Relaxed structures from a DFT study of these cases:
- a 2-atom Ni cluster on TiN(111), with a full layer of NH in the places of the next N
- a single Ni adatom on TiN(111), with a full layer of NH in the places of the next N
- a 3-atom Ni cluster on TiN(111), with a full layer of NH in the places of the next N
- a 4-atom Ni cluster on TiN(111), with a full layer of NH in the places of the next N
- a 5-atom Ni cluster on TiN(111), with a full layer of NH in the places of the next N
- a 6-atom Ni cluster on TiN(111), with a full layer of NH in the places of the next N

They can include metastable forms and reference structures, such as a clean host or a free molecule. Learned potentials proposed many of the starting structures, and made any amorphous part.

A slab (H12N48NiO12Ti48), relaxed in r2SCAN+rVV10 with the first 48 atoms held:
121
Lattice="10.3475 0 0 -5.1737 8.9612 0 0 0 28.9" pbc="T T F"
O 1.725 0 2
O 6.898 0 2
O -0.862 1.494 2
O 4.311 1.494 2
O 1.725 2.987 2
O 6.898 2.987 2
O -0.862 4.481 2
O 4.311 4.481 2
O -3.449 5.974 2
O 1.725 5.974 2
O -0.862 7.468 2
O 4.311 7.468 2
Ti 3.449 0 2.95
Ti 8.623 0 2.95
Ti 0.862 1.494 2.95
Ti 6.036 1.494 2.95
Ti -1.725 2.987 2.95
Ti 3.449 2.987 2.95
Ti 0.862 4.481 2.95
Ti 6.036 4.481 2.95
Ti -1.725 5.974 2.95
Ti 3.449 5.974 2.95
Ti -4.312 7.468 2.95
Ti 0.862 7.468 2.95
N 0 0 4.17
N 5.174 0 4.17
N 2.587 1.494 4.17
N 7.761 1.494 4.17
N 0 2.987 4.17
N 5.174 2.987 4.17
N -2.587 4.481 4.17
N 2.587 4.481 4.17
N 0 5.974 4.17
N 5.174 5.974 4.17
N -2.587 7.468 4.17
N 2.587 7.468 4.17
Ti 1.725 0 5.389
Ti 6.898 0 5.389
Ti -0.862 1.494 5.389
Ti 4.311 1.494 5.389
Ti 1.725 2.987 5.389
Ti 6.898 2.987 5.389
Ti -0.862 4.481 5.389
Ti 4.311 4.481 5.389
Ti -3.449 5.974 5.389
Ti 1.725 5.974 5.389
Ti -0.862 7.468 5.389
Ti 4.311 7.468 5.389
N 3.451 0.002 6.604
N 0.86 1.494 6.604
N 6.034 1.493 6.604
N -1.723 2.986 6.604
N 3.446 2.992 6.608
N 0.864 4.483 6.612
N 6.037 4.483 6.604
N -1.719 5.974 6.608
N 3.447 5.974 6.612
N -4.311 7.466 6.604
N 0.864 7.466 6.612
N 3.446 8.957 6.608
Ti 5.173 0.002 7.819
Ti 2.583 1.493 7.817
Ti 7.757 1.494 7.817
Ti -0.001 2.985 7.819
Ti 5.176 2.99 7.816
Ti -2.586 4.477 7.817
Ti 2.582 4.489 7.844
Ti 0.01 5.974 7.844
Ti 5.176 5.974 7.819
Ti -2.586 7.471 7.816
Ti 2.582 7.459 7.844
Ti -5.172 8.958 7.817
N 1.725 0 9.04
N 4.306 1.503 9.041
N 9.48 1.485 9.041
N 1.711 2.991 9.05
N 6.898 2.987 9.04
N -0.852 4.471 9.05
N 4.315 4.494 9.05
N -3.439 5.974 9.041
N -0.852 7.477 9.05
N 4.315 7.455 9.05
N 1.711 8.957 9.05
N 1.725 5.974 9.07
Ti 8.622 -0.001 10.245
Ti 3.448 2.989 10.245
Ti -1.723 5.974 10.245
Ti 3.44 0.003 10.267
Ti 0.865 1.484 10.268
Ti 6.038 1.504 10.267
Ti 8.613 2.984 10.267
Ti 0.836 4.434 10.315
Ti 6.043 4.474 10.267
Ti 3.503 5.975 10.316
Ti -4.304 7.475 10.267
Ti 0.836 7.514 10.316
N 0.003 0 11.339
N 2.585 1.491 11.339
N 7.759 1.497 11.339
N 5.177 2.987 11.339
N 7.759 4.478 11.339
N -2.589 7.471 11.339
N 5.159 0.025 11.364
N -0.015 2.962 11.363
N 5.203 5.974 11.364
N 2.628 4.41 11.462
N -0.082 5.974 11.462
N 2.628 7.539 11.462
Ni 1.724 5.974 11.968
H 2.894 3.948 12.332
H -0.616 5.974 12.332
H 2.895 8.002 12.332
H 0.022 0.012 12.353
H 5.15 0.043 12.377
H 2.587 1.47 12.353
H 7.76 1.518 12.353
H -0.024 2.946 12.377
H 5.195 2.978 12.353
H 7.74 4.469 12.353
H 5.223 5.975 12.377
H -2.606 7.481 12.353

A slab (H12N48NiO12Ti48), relaxed in RPBE with the first 48 atoms held:
121
Lattice="10.3475 0 0 -5.1737 8.9612 0 0 0 28.9" pbc="T T F"
O 1.725 0 2
O 6.898 0 2
O -0.862 1.494 2
O 4.311 1.494 2
O 1.725 2.987 2
O 6.898 2.987 2
O -0.862 4.481 2
O 4.311 4.481 2
O -3.449 5.974 2
O 1.725 5.974 2
O -0.862 7.468 2
O 4.311 7.468 2
Ti 3.449 0 2.95
Ti 8.623 0 2.95
Ti 0.862 1.494 2.95
Ti 6.036 1.494 2.95
Ti -1.725 2.987 2.95
Ti 3.449 2.987 2.95
Ti 0.862 4.481 2.95
Ti 6.036 4.481 2.95
Ti -1.725 5.974 2.95
Ti 3.449 5.974 2.95
Ti -4.312 7.468 2.95
Ti 0.862 7.468 2.95
N 0 0 4.17
N 5.174 0 4.17
N 2.587 1.494 4.17
N 7.761 1.494 4.17
N 0 2.987 4.17
N 5.174 2.987 4.17
N -2.587 4.481 4.17
N 2.587 4.481 4.17
N 0 5.974 4.17
N 5.174 5.974 4.17
N -2.587 7.468 4.17
N 2.587 7.468 4.17
Ti 1.725 0 5.389
Ti 6.898 0 5.389
Ti -0.862 1.494 5.389
Ti 4.311 1.494 5.389
Ti 1.725 2.987 5.389
Ti 6.898 2.987 5.389
Ti -0.862 4.481 5.389
Ti 4.311 4.481 5.389
Ti -3.449 5.974 5.389
Ti 1.725 5.974 5.389
Ti -0.862 7.468 5.389
Ti 4.311 7.468 5.389
N 3.45 0.002 6.637
N 0.86 1.494 6.637
N 6.033 1.494 6.637
N -1.723 2.985 6.637
N 3.446 2.993 6.64
N 0.863 4.483 6.645
N 6.037 4.483 6.637
N -1.718 5.974 6.64
N 3.447 5.974 6.645
N -4.31 7.466 6.637
N 0.863 7.466 6.645
N 3.446 8.956 6.64
Ti 5.173 0.002 7.877
Ti 2.583 1.495 7.874
Ti 7.757 1.492 7.874
Ti -0.001 2.986 7.877
Ti 5.174 2.991 7.874
Ti -2.584 4.478 7.874
Ti 2.581 4.49 7.903
Ti 0.011 5.974 7.903
Ti 5.175 5.974 7.877
Ti -2.584 7.47 7.874
Ti 2.581 7.458 7.903
Ti 5.175 8.957 7.874
N 1.725 0 9.112
N 4.307 1.502 9.114
N 9.48 1.485 9.114
N 1.711 2.994 9.125
N 6.898 2.987 9.112
N -0.85 4.472 9.125
N 4.313 4.496 9.125
N -3.44 5.974 9.114
N -0.85 7.476 9.125
N 4.313 7.453 9.125
N 1.711 8.955 9.125
N 1.725 5.974 9.152
Ti 8.623 0.001 10.337
Ti 3.45 2.987 10.337
Ti -1.725 5.974 10.337
Ti 3.44 0.003 10.359
Ti 0.865 1.484 10.36
Ti 6.039 1.503 10.359
Ti 8.613 2.985 10.359
Ti 0.836 4.435 10.416
Ti 6.043 4.474 10.359
Ti 3.502 5.974 10.416
Ti -4.304 7.475 10.359
Ti 0.836 7.513 10.416
N 0.006 0.002 11.457
N 5.158 0.027 11.485
N 2.586 1.487 11.457
N 7.76 1.5 11.457
N -0.015 2.961 11.485
N 5.18 2.985 11.457
N 7.756 4.477 11.457
N 5.205 5.974 11.485
N -2.592 7.472 11.457
N 2.632 4.402 11.593
N -0.091 5.974 11.594
N 2.632 7.546 11.594
Ni 1.725 5.974 12.139
H 0.023 0.01 12.478
H 5.144 0.052 12.504
H 2.585 1.469 12.478
H 7.758 1.519 12.478
H -0.03 2.936 12.504
H 5.197 2.977 12.478
H 2.901 3.936 12.467
H 7.74 4.466 12.478
H -0.629 5.974 12.467
H 5.234 5.974 12.504
H -2.607 7.483 12.478
H 2.901 8.013 12.466

A slab (H12N48Ni2O12Ti48, net moment 2.3 μB), relaxed in r2SCAN+rVV10 with the first 48 atoms held:
122
Lattice="10.3475 0 0 -5.1737 8.9612 0 0 0 28.9" pbc="T T F"
O 1.725 0 2
O 6.898 0 2
O -0.862 1.494 2
O 4.311 1.494 2
O 1.725 2.987 2
O 6.898 2.987 2
O -0.862 4.481 2
O 4.311 4.481 2
O -3.449 5.974 2
O 1.725 5.974 2
O -0.862 7.468 2
O 4.311 7.468 2
Ti 3.449 0 2.95
Ti 8.623 0 2.95
Ti 0.862 1.494 2.95
Ti 6.036 1.494 2.95
Ti -1.725 2.987 2.95
Ti 3.449 2.987 2.95
Ti 0.862 4.481 2.95
Ti 6.036 4.481 2.95
Ti -1.725 5.974 2.95
Ti 3.449 5.974 2.95
Ti -4.312 7.468 2.95
Ti 0.862 7.468 2.95
N 0 0 4.17
N 5.174 0 4.17
N 2.587 1.494 4.17
N 7.761 1.494 4.17
N 0 2.987 4.17
N 5.174 2.987 4.17
N -2.587 4.481 4.17
N 2.587 4.481 4.17
N 0 5.974 4.17
N 5.174 5.974 4.17
N -2.587 7.468 4.17
N 2.587 7.468 4.17
Ti 1.725 0 5.389
Ti 6.898 0 5.389
Ti -0.862 1.494 5.389
Ti 4.311 1.494 5.389
Ti 1.725 2.987 5.389
Ti 6.898 2.987 5.389
Ti -0.862 4.481 5.389
Ti 4.311 4.481 5.389
Ti -3.449 5.974 5.389
Ti 1.725 5.974 5.389
Ti -0.862 7.468 5.389
Ti 4.311 7.468 5.389
N 3.451 0 6.604
N 8.621 0.003 6.607
N 0.862 1.495 6.604
N 6.037 1.495 6.611
N 3.452 2.987 6.607
N 8.621 2.987 6.611
N 0.862 4.479 6.604
N 6.037 4.479 6.611
N -1.726 5.972 6.607
N 3.451 5.975 6.604
N 0.862 7.469 6.604
N 6.035 7.467 6.604
Ti 0.005 0.001 7.815
Ti 2.585 1.489 7.815
Ti 7.757 1.5 7.839
Ti 0.011 2.987 7.822
Ti 5.182 2.987 7.839
Ti 2.585 4.485 7.815
Ti 7.757 4.475 7.839
Ti 0.004 5.973 7.815
Ti 5.168 5.984 7.822
Ti -2.59 7.471 7.815
Ti 2.584 7.464 7.815
Ti -0.005 8.952 7.822
N 1.724 0 9.044
N 6.888 0.002 9.045
N -0.859 1.503 9.044
N 4.318 1.486 9.044
N 1.734 2.987 9.045
N -0.858 4.471 9.044
N 4.318 4.489 9.044
N 1.725 5.974 9.044
N 6.888 5.973 9.044
N -0.867 7.46 9.045
N 4.307 7.476 9.046
N 6.898 2.987 9.083
Ti 3.43 2.987 10.239
Ti -1.715 5.991 10.239
Ti 3.458 8.945 10.239
Ti 3.448 0.009 10.277
Ti 0.854 1.489 10.277
Ti 6.028 1.48 10.309
Ti -1.708 2.988 10.307
Ti 0.855 4.486 10.277
Ti 6.028 4.495 10.306
Ti 3.449 5.965 10.277
Ti -4.303 7.464 10.277
Ti 0.871 7.471 10.277
N 10.344 0 11.343
N 2.588 1.497 11.342
N 2.589 4.477 11.343
N -0.004 5.974 11.342
N -2.585 7.464 11.342
N 2.589 7.471 11.342
N 7.777 1.466 11.411
N 0.009 2.987 11.358
N 5.141 2.988 11.41
N -2.57 4.51 11.409
N 5.169 5.983 11.358
N -0.005 8.952 11.359
H 8.029 1.037 12.301
H 4.646 2.996 12.302
Ni 6.899 2.988 12.32
H -2.328 4.939 12.303
H 5.182 0.014 12.374
H 2.561 1.496 12.357
H -0.023 2.987 12.373
H 2.559 4.474 12.357
H 5.19 5.945 12.372
H 0.008 5.999 12.357
H 2.602 7.443 12.357
H -2.568 7.487 12.357
H 5.185 8.933 12.357
Ni 6.9 3.011 14.47

A slab (H12N48Ni2O12Ti48, net moment 1.1 μB), relaxed in r2SCAN+rVV10 with the first 48 atoms held:
122
Lattice="10.3475 0 0 -5.1737 8.9612 0 0 0 28.9" pbc="T T F"
O 1.725 0 2
O 6.898 0 2
O -0.862 1.494 2
O 4.311 1.494 2
O 1.725 2.987 2
O 6.898 2.987 2
O -0.862 4.481 2
O 4.311 4.481 2
O -3.449 5.974 2
O 1.725 5.974 2
O -0.862 7.468 2
O 4.311 7.468 2
Ti 3.449 0 2.95
Ti 8.623 0 2.95
Ti 0.862 1.494 2.95
Ti 6.036 1.494 2.95
Ti -1.725 2.987 2.95
Ti 3.449 2.987 2.95
Ti 0.862 4.481 2.95
Ti 6.036 4.481 2.95
Ti -1.725 5.974 2.95
Ti 3.449 5.974 2.95
Ti -4.312 7.468 2.95
Ti 0.862 7.468 2.95
N 0 0 4.17
N 5.174 0 4.17
N 2.587 1.494 4.17
N 7.761 1.494 4.17
N 0 2.987 4.17
N 5.174 2.987 4.17
N -2.587 4.481 4.17
N 2.587 4.481 4.17
N 0 5.974 4.17
N 5.174 5.974 4.17
N -2.587 7.468 4.17
N 2.587 7.468 4.17
Ti 1.725 0 5.389
Ti 6.898 0 5.389
Ti -0.862 1.494 5.389
Ti 4.311 1.494 5.389
Ti 1.725 2.987 5.389
Ti 6.898 2.987 5.389
Ti -0.862 4.481 5.389
Ti 4.311 4.481 5.389
Ti -3.449 5.974 5.389
Ti 1.725 5.974 5.389
Ti -0.862 7.468 5.389
Ti 4.311 7.468 5.389
N 3.452 0 6.614
N 8.624 0 6.603
N 0.863 1.499 6.598
N 6.035 1.486 6.617
N 3.45 2.991 6.608
N 8.62 2.985 6.604
N 0.861 4.494 6.611
N 6.034 4.467 6.611
N -1.723 5.97 6.608
N 3.446 5.975 6.604
N 0.861 7.474 6.617
N 6.036 7.462 6.598
Ti 0.012 -0.001 7.802
Ti 2.581 1.517 7.814
Ti 7.765 1.492 7.83
Ti -0.001 2.991 7.807
Ti -2.584 4.475 7.822
Ti 2.59 4.485 7.822
Ti 5.173 5.969 7.807
Ti -2.593 7.443 7.814
Ti 2.591 7.468 7.831
Ti 5.167 -0.001 7.871
Ti 5.164 2.958 7.857
Ti -0.01 6.002 7.857
N 1.706 -0.001 9.013
N -0.845 1.501 9.031
N 1.726 3.01 9.046
N -0.87 4.499 9.046
N 4.304 4.462 9.046
N 6.9 5.95 9.046
N 4.328 7.459 9.031
N 6.907 0 9.071
N 4.302 1.488 9.069
N 6.897 2.961 9.059
N 1.724 5.999 9.059
N -0.871 7.472 9.069
Ti 3.326 -0.001 10.16
Ti 8.669 0 10.245
Ti 0.837 1.519 10.236
Ti 0.862 4.499 10.243
Ti 6.036 4.462 10.243
Ti 6.011 7.441 10.236
Ti 6.12 1.465 10.335
Ti -1.712 3.01 10.267
Ti 3.434 2.979 10.323
Ti 3.461 5.95 10.267
Ti -1.74 5.981 10.323
Ti 0.945 7.495 10.335
N 0.022 -0.001 11.334
N 7.856 1.52 11.348
N 0.008 3.006 11.34
N 5.181 5.954 11.34
N 2.682 7.44 11.349
N 2.532 1.521 11.445
N 5.167 2.98 11.447
N 2.581 4.489 11.357
N 7.755 4.47 11.357
N -0.007 5.98 11.447
N -2.642 7.439 11.445
N 5.732 -0.001 11.895
Ni 4.334 1.205 11.998
Ni -0.84 7.755 11.998
H 10.324 0.001 12.348
H 1.997 1.47 12.31
H -3.178 7.49 12.31
H 7.904 1.53 12.362
H -0.002 2.988 12.355
H 5.361 3.366 12.368
H 2.578 4.478 12.372
H 7.751 4.485 12.372
H 0.188 5.595 12.369
H 5.171 5.974 12.355
H 2.734 7.435 12.362
H 1.287 8.96 12.604

A slab (H12N48Ni2O12Ti48, net moment 2.2 μB), relaxed in RPBE with the first 48 atoms held:
122
Lattice="10.3475 0 0 -5.1737 8.9612 0 0 0 28.9" pbc="T T F"
O 1.725 0 2
O 6.898 0 2
O -0.862 1.494 2
O 4.311 1.494 2
O 1.725 2.987 2
O 6.898 2.987 2
O -0.862 4.481 2
O 4.311 4.481 2
O -3.449 5.974 2
O 1.725 5.974 2
O -0.862 7.468 2
O 4.311 7.468 2
Ti 3.449 0 2.95
Ti 8.623 0 2.95
Ti 0.862 1.494 2.95
Ti 6.036 1.494 2.95
Ti -1.725 2.987 2.95
Ti 3.449 2.987 2.95
Ti 0.862 4.481 2.95
Ti 6.036 4.481 2.95
Ti -1.725 5.974 2.95
Ti 3.449 5.974 2.95
Ti -4.312 7.468 2.95
Ti 0.862 7.468 2.95
N 0 0 4.17
N 5.174 0 4.17
N 2.587 1.494 4.17
N 7.761 1.494 4.17
N 0 2.987 4.17
N 5.174 2.987 4.17
N -2.587 4.481 4.17
N 2.587 4.481 4.17
N 0 5.974 4.17
N 5.174 5.974 4.17
N -2.587 7.468 4.17
N 2.587 7.468 4.17
Ti 1.725 0 5.389
Ti 6.898 0 5.389
Ti -0.862 1.494 5.389
Ti 4.311 1.494 5.389
Ti 1.725 2.987 5.389
Ti 6.898 2.987 5.389
Ti -0.862 4.481 5.389
Ti 4.311 4.481 5.389
Ti -3.449 5.974 5.389
Ti 1.725 5.974 5.389
Ti -0.862 7.468 5.389
Ti 4.311 7.468 5.389
N 3.451 0 6.637
N 8.621 0.003 6.64
N 0.862 1.496 6.637
N 6.037 1.496 6.645
N 3.453 2.987 6.64
N 8.62 2.987 6.645
N 0.861 4.479 6.637
N 6.037 4.479 6.645
N -1.726 5.971 6.64
N 3.451 5.974 6.637
N 0.861 7.469 6.637
N 6.035 7.466 6.636
Ti 0.004 0.001 7.87
Ti 2.585 1.49 7.871
Ti 7.757 1.5 7.899
Ti 0.01 2.987 7.88
Ti 5.182 2.987 7.9
Ti 2.585 4.485 7.871
Ti 7.757 4.474 7.9
Ti 0.004 5.974 7.871
Ti 5.169 5.983 7.88
Ti -2.589 7.471 7.871
Ti 2.584 7.464 7.87
Ti -0.005 8.952 7.88
N 1.725 0 9.117
N 6.889 0.003 9.119
N -0.86 1.504 9.119
N 4.319 1.487 9.12
N 1.734 2.987 9.119
N -0.861 4.471 9.12
N 4.32 4.488 9.12
N 1.724 5.974 9.117
N 6.888 5.971 9.12
N -0.867 7.46 9.119
N 4.307 7.476 9.118
N 6.898 2.988 9.165
Ti 3.425 2.988 10.332
Ti -1.713 5.995 10.333
Ti 3.462 8.939 10.33
Ti 3.45 0.013 10.368
Ti 0.852 1.487 10.368
Ti 6.032 1.485 10.416
Ti -1.715 2.987 10.417
Ti 0.851 4.487 10.368
Ti 6.03 4.49 10.421
Ti 3.448 5.962 10.367
Ti -4.3 7.463 10.366
Ti 0.873 7.473 10.368
N 2.586 1.496 11.462
N 7.781 1.458 11.541
N 0.01 2.987 11.48
N 5.135 2.988 11.545
N -2.568 4.514 11.546
N 2.586 4.479 11.462
N -0.002 5.976 11.462
N 5.168 5.985 11.48
N -2.584 7.468 11.462
N 2.59 7.468 11.461
N -0.005 8.952 11.479
N 5.172 8.959 11.461
H 8.032 1.022 12.435
H 4.633 2.981 12.439
H -2.312 4.947 12.439
H 5.178 0.006 12.5
H 2.554 1.494 12.482
H -0.004 2.987 12.501
Ni 6.901 2.981 12.509
H 2.556 4.482 12.482
H 0.016 6.004 12.482
H 5.166 5.989 12.5
H 2.604 7.444 12.482
H -2.572 7.496 12.482
H 5.186 8.934 12.481
Ni 6.934 2.929 14.718

A slab (H12N48Ni3O12Ti48, net moment 2 μB), relaxed in r2SCAN+rVV10 with the first 48 atoms held:
123
Lattice="10.3475 0 0 -5.1737 8.9612 0 0 0 28.9" pbc="T T F"
O 1.725 0 2
O 6.898 0 2
O -0.862 1.494 2
O 4.311 1.494 2
O 1.725 2.987 2
O 6.898 2.987 2
O -0.862 4.481 2
O 4.311 4.481 2
O -3.449 5.974 2
O 1.725 5.974 2
O -0.862 7.468 2
O 4.311 7.468 2
Ti 3.449 0 2.95
Ti 8.623 0 2.95
Ti 0.862 1.494 2.95
Ti 6.036 1.494 2.95
Ti -1.725 2.987 2.95
Ti 3.449 2.987 2.95
Ti 0.862 4.481 2.95
Ti 6.036 4.481 2.95
Ti -1.725 5.974 2.95
Ti 3.449 5.974 2.95
Ti -4.312 7.468 2.95
Ti 0.862 7.468 2.95
N 0 0 4.17
N 5.174 0 4.17
N 2.587 1.494 4.17
N 7.761 1.494 4.17
N 0 2.987 4.17
N 5.174 2.987 4.17
N -2.587 4.481 4.17
N 2.587 4.481 4.17
N 0 5.974 4.17
N 5.174 5.974 4.17
N -2.587 7.468 4.17
N 2.587 7.468 4.17
Ti 1.725 0 5.389
Ti 6.898 0 5.389
Ti -0.862 1.494 5.389
Ti 4.311 1.494 5.389
Ti 1.725 2.987 5.389
Ti 6.898 2.987 5.389
Ti -0.862 4.481 5.389
Ti 4.311 4.481 5.389
Ti -3.449 5.974 5.389
Ti 1.725 5.974 5.389
Ti -0.862 7.468 5.389
Ti 4.311 7.468 5.389
N 8.628 0.002 6.609
N 0.876 1.493 6.612
N 6.036 1.493 6.612
N -1.719 2.985 6.609
N 3.447 2.993 6.609
N 0.862 4.48 6.607
N 6.031 4.485 6.609
N -1.732 5.962 6.612
N 3.442 5.986 6.612
N -4.312 7.467 6.607
N 0.858 7.463 6.609
N -1.726 8.955 6.609
Ti 0.003 0 7.826
Ti 7.789 1.493 7.823
Ti 0.003 2.985 7.826
Ti 5.159 3.011 7.823
Ti 2.586 4.484 7.826
Ti -0.004 5.971 7.826
Ti 5.171 5.976 7.826
Ti -2.588 7.463 7.826
Ti -0.015 8.935 7.823
Ti 2.624 1.493 7.855
Ti 7.741 4.447 7.855
Ti 2.568 7.499 7.855
N 6.897 0 9.043
N 4.312 1.493 9.043
N 1.752 2.995 9.049
N 6.897 2.985 9.043
N -0.869 4.452 9.049
N 1.703 5.993 9.049
N 6.877 5.954 9.049
N 4.304 7.495 9.049
N -3.422 8.952 9.049
N -0.834 1.493 9.062
N 4.297 4.505 9.062
N -0.877 7.442 9.062
Ti 6.036 1.493 10.027
Ti 0.917 1.493 10.246
Ti -1.752 5.926 10.246
Ti 3.421 6.021 10.246
Ti 8.674 0.032 10.312
Ti -1.673 2.954 10.312
Ti 3.451 3.047 10.312
Ti 0.862 4.479 10.268
Ti 5.982 4.509 10.312
Ti 0.808 7.438 10.312
Ti 6.035 7.467 10.268
Ti -1.723 8.899 10.312
N 2.626 1.493 11.444
N 0.064 2.989 11.353
N 7.74 4.445 11.444
N 2.551 4.534 11.353
N -0.03 5.916 11.353
N 5.143 6.03 11.353
N -2.622 7.412 11.353
N 2.566 7.501 11.444
N -5.11 8.958 11.353
N 8.162 1.493 11.79
N 4.972 3.335 11.79
N -0.202 8.612 11.79
Ni 6.75 0.256 12.007
Ni 4.607 1.493 12.008
Ni 6.75 2.73 12.008
H 2.229 1.494 12.382
H 0.077 3.012 12.368
H 2.528 4.538 12.368
H -2.409 4.789 12.382
H -0.017 5.895 12.367
H 5.157 6.054 12.368
H 2.766 7.159 12.382
H -2.647 7.413 12.367
H -5.094 8.938 12.368
H 8.866 1.492 12.528
H 4.62 3.944 12.528
H -0.553 8.004 12.529

A slab (H12N48Ni3O12Ti48, net moment 3.1 μB), relaxed in r2SCAN+rVV10 with the first 48 atoms held:
123
Lattice="10.3475 0 0 -5.1737 8.9612 0 0 0 28.9" pbc="T T F"
O 1.725 0 2
O 6.898 0 2
O -0.862 1.494 2
O 4.311 1.494 2
O 1.725 2.987 2
O 6.898 2.987 2
O -0.862 4.481 2
O 4.311 4.481 2
O -3.449 5.974 2
O 1.725 5.974 2
O -0.862 7.468 2
O 4.311 7.468 2
Ti 3.449 0 2.95
Ti 8.623 0 2.95
Ti 0.862 1.494 2.95
Ti 6.036 1.494 2.95
Ti -1.725 2.987 2.95
Ti 3.449 2.987 2.95
Ti 0.862 4.481 2.95
Ti 6.036 4.481 2.95
Ti -1.725 5.974 2.95
Ti 3.449 5.974 2.95
Ti -4.312 7.468 2.95
Ti 0.862 7.468 2.95
N 0 0 4.17
N 5.174 0 4.17
N 2.587 1.494 4.17
N 7.761 1.494 4.17
N 0 2.987 4.17
N 5.174 2.987 4.17
N -2.587 4.481 4.17
N 2.587 4.481 4.17
N 0 5.974 4.17
N 5.174 5.974 4.17
N -2.587 7.468 4.17
N 2.587 7.468 4.17
Ti 1.725 0 5.389
Ti 6.898 0 5.389
Ti -0.862 1.494 5.389
Ti 4.311 1.494 5.389
Ti 1.725 2.987 5.389
Ti 6.898 2.987 5.389
Ti -0.862 4.481 5.389
Ti 4.311 4.481 5.389
Ti -3.449 5.974 5.389
Ti 1.725 5.974 5.389
Ti -0.862 7.468 5.389
Ti 4.311 7.468 5.389
N 0.866 1.489 6.599
N 6.032 1.492 6.608
N 3.45 2.989 6.604
N 8.616 2.988 6.599
N 0.861 4.479 6.607
N 6.024 4.488 6.611
N -1.724 5.976 6.604
N 3.444 5.979 6.616
N 0.869 7.465 6.616
N 6.037 7.464 6.607
N -1.712 8.955 6.611
N 3.448 8.96 6.615
Ti 2.593 1.492 7.809
Ti 7.739 1.507 7.823
Ti -0.008 2.973 7.806
Ti 5.168 2.982 7.819
Ti 2.586 4.474 7.825
Ti 7.756 4.485 7.809
Ti -0.006 5.97 7.825
Ti -2.588 7.46 7.819
Ti -5.152 8.95 7.823
Ti 5.153 5.995 7.858
Ti 2.589 7.472 7.871
Ti 0.028 8.953 7.858
N -0.855 1.506 9.014
N 4.331 1.491 9.048
N 1.724 2.971 9.032
N 6.876 2.999 9.047
N -0.876 4.472 9.032
N 6.886 5.99 9.048
N -3.428 8.948 9.047
N 6.904 0.002 9.076
N 4.29 4.491 9.058
N 1.719 5.964 9.062
N -0.843 7.455 9.058
N 4.31 7.474 9.076
Ti 8.68 0.1 10.16
Ti 0.894 1.506 10.237
Ti -1.73 3.021 10.237
Ti 0.843 4.448 10.247
Ti 6.024 4.481 10.242
Ti -1.718 8.951 10.242
Ti 6.054 1.501 10.32
Ti 3.466 2.969 10.274
Ti 3.394 5.944 10.335
Ti -1.749 5.98 10.274
Ti 0.864 7.405 10.335
Ti -4.314 7.486 10.32
N 2.602 1.477 11.339
N -0.011 2.969 11.334
N 2.565 4.388 11.342
N 7.739 4.486 11.339
N -0.07 5.909 11.342
N 0.04 0.035 11.418
N 7.77 1.545 11.418
N 5.172 2.999 11.359
N 5.156 6.001 11.449
N -2.576 7.472 11.359
N 0.03 8.96 11.448
N 2.3 6.973 11.818
Ni 4.069 7.585 12.143
Ni 1.947 8.811 12.144
H 0.222 0.524 12.295
H 8.104 1.946 12.294
H 0.015 3.013 12.348
H 4.74 0.023 12.354
H 2.575 1.489 12.354
H 5.195 2.977 12.373
H 2.554 4.348 12.356
H 7.763 4.468 12.354
H 5.41 5.61 12.354
H -0.1 5.879 12.356
H -2.606 7.481 12.373
H 1.94 6.35 12.534
Ni 3.252 8.62 14.076
